Relaxed structures: Im-3m Mo(110) on Pm-3m HoTl(110)

6 cells of Mo(110) on 2 of HoTl(110), with [1-1-1] along [1-10]; the film is strained by −3.2% and −3.2% in the plane and +2.3% along its normal. The learned potential PET-MAD placed the film on the substrate, for up to three pairs of terminations. DFT then relaxed up to 6 Å on each side of the interface, with the rest of the substrate held and the rest of the film rigid, and the same atoms of each slab alone.

The interface (Ho10Mo36Tl10), relaxed in r2SCAN+rVV10:
56
Lattice="0 5.2765 0 -7.4621 0 0 0 0 38.4" pbc="T T F"
Tl -5.604 2.643 6.826
Tl -1.873 2.643 6.826
Ho -3.738 0.007 6.931
Ho -0.007 0.007 6.931
Tl -5.6 0.008 9.621
Tl -1.869 0.008 9.621
Ho -3.733 2.643 9.628
Ho -0.002 2.643 9.628
Ho -3.731 0 12.295
Ho 0 0 12.295
Tl -5.597 2.638 12.295
Tl -1.866 2.638 12.295
Tl -5.582 5.087 14.912
Tl -1.867 5.105 14.904
Ho -7.455 2.458 15.005
Ho -3.724 2.465 15.005
Tl -5.564 2.286 17.625
Tl -1.87 2.398 17.635
Ho -7.454 4.982 17.682
Ho -3.712 4.987 17.722
Mo -6.175 0.6 20.232
Mo -1.238 1.339 20.228
Mo -3.725 2.305 20.173
Mo -6.218 3.271 20.227
Mo -1.274 4.014 20.231
Mo -3.727 4.941 20.449
Mo -2.477 0.552 22.538
Mo -4.986 1.44 22.535
Mo -7.458 2.302 22.52
Mo -2.469 3.161 22.536
Mo -4.976 4.049 22.537
Mo -7.458 4.939 22.531
Mo -6.216 0.539 24.813
Mo -1.237 1.421 24.819
Mo -3.727 2.299 24.816
Mo -6.217 3.179 24.819
Mo -1.239 4.059 24.814
Mo -3.727 4.937 24.822
Mo -2.483 0.539 27.094
Mo -4.971 1.419 27.094
Mo -7.458 2.298 27.094
Mo -2.483 3.177 27.094
Mo -4.971 4.057 27.094
Mo -7.458 4.936 27.094
Mo -6.213 0.54 29.366
Mo -1.239 1.419 29.366
Mo -3.726 2.299 29.366
Mo -6.213 3.178 29.366
Mo -1.239 4.058 29.366
Mo -3.726 4.937 29.366
Mo -2.485 0.538 31.58
Mo -4.972 1.417 31.58
Mo -7.46 2.296 31.58
Mo -2.485 3.176 31.58
Mo -4.972 4.055 31.58
Mo -7.46 4.935 31.58

The strained slab of Im-3m Mo(110) alone (Mo36), relaxed in r2SCAN+rVV10:
36
Lattice="0 5.2765 0 -7.4621 0 0 0 0 25.6" pbc="T T F"
Mo -6.214 0.514 7.146
Mo -1.239 1.393 7.146
Mo -3.726 2.272 7.146
Mo -6.213 3.151 7.146
Mo -1.238 4.031 7.146
Mo -3.726 4.91 7.147
Mo -2.48 0.516 9.361
Mo -4.967 1.395 9.36
Mo -7.454 2.274 9.36
Mo -2.479 3.154 9.36
Mo -4.967 4.033 9.361
Mo -7.454 4.912 9.36
Mo -6.207 0.517 11.643
Mo -1.233 1.397 11.643
Mo -3.72 2.276 11.643
Mo -6.207 3.155 11.643
Mo -1.232 4.035 11.643
Mo -3.72 4.914 11.643
Mo -2.476 0.517 13.931
Mo -4.963 1.397 13.931
Mo -7.451 2.276 13.931
Mo -2.476 3.156 13.931
Mo -4.963 4.035 13.931
Mo -7.451 4.915 13.931
Mo -6.206 0.518 16.203
Mo -1.231 1.398 16.203
Mo -3.719 2.277 16.203
Mo -6.206 3.156 16.203
Mo -1.231 4.036 16.203
Mo -3.719 4.915 16.203
Mo -2.477 0.516 18.417
Mo -4.965 1.395 18.417
Mo -7.452 2.275 18.417
Mo -2.477 3.154 18.417
Mo -4.965 4.034 18.417
Mo -7.452 4.913 18.417
